Relaxed crystal structures

Sr3In2Ge3O12 (Ia-3d), relaxed in r2SCAN+rVV10:
{"group": "Ia-3d", "cell": {"a": 12.856}, "sites": [["Sr", "24c", 0.125, 0, 0.25], ["In", "16a", 0, 0, 0], ["Ge", "24d", 0.375, 0, 0.25], ["O", "96h", 0.9614, 0.0515, 0.1559]]}

Sr3Zn3Te2O12 (Ia-3d), relaxed in r2SCAN+rVV10:
{"group": "Ia-3d", "cell": {"a": 12.816}, "sites": [["Sr", "24c", 0.125, 0, 0.25], ["Te", "16a", 0, 0, 0], ["Zn", "24d", 0.375, 0, 0.25], ["O", "96h", 0.9701, 0.0473, 0.1403]]}

SrHfSiO5 (C2/c), relaxed in r2SCAN+rVV10:
{"group": "C2/c", "cell": {"a": 6.831, "b": 9.126, "c": 7.398, "beta": 113.51}, "sites": [["Sr", "4e", 0, 0.1652, 0.25], ["Hf", "4b", 0.5, 0, 0.5], ["Si", "4e", 0, 0.1837, 0.75], ["O", "4e", 0.5, 0.0778, 0.75], ["O", "8f", 0.1803, 0.074, 0.904], ["O", "8f", 0.4026, 0.2125, 0.3761]]}

Sr3Lu2Si3O12 (Ia-3d), relaxed in r2SCAN+rVV10:
{"group": "Ia-3d", "cell": {"a": 12.711}, "sites": [["Sr", "24c", 0.125, 0, 0.25], ["Lu", "16a", 0, 0, 0], ["Si", "24d", 0.375, 0, 0.25], ["O", "96h", 0.9557, 0.0487, 0.1606]]}

SrWO4 (P21/c), relaxed in r2SCAN+rVV10:
{"group": "P2_1/n", "cell": {"a": 7.217, "b": 7.483, "c": 7.074, "beta": 105.34}, "sites": [["Sr", "4e", 0.2282, 0.1536, 0.3955], ["W", "4e", 0.1976, 0.1674, 0.8791], ["O", "4e", 0.251, 0.9975, 0.0636], ["O", "4e", 0.1117, 0.3538, -0.0141], ["O", "4e", 0.0083, 0.1073, 0.6729], ["O", "4e", 0.3881, 0.2219, 0.7734]]}

SrWO4 (I41/amd), relaxed in r2SCAN+rVV10:
{"group": "I4_1/amd", "origin": 2, "cell": {"a": 7.645, "c": 6.838}, "sites": [["Sr", "4a", 0, 0.75, 0.125], ["W", "4b", 0, 0.25, 0.375], ["O", "16h", 0, 0.4332, 0.2149]]}
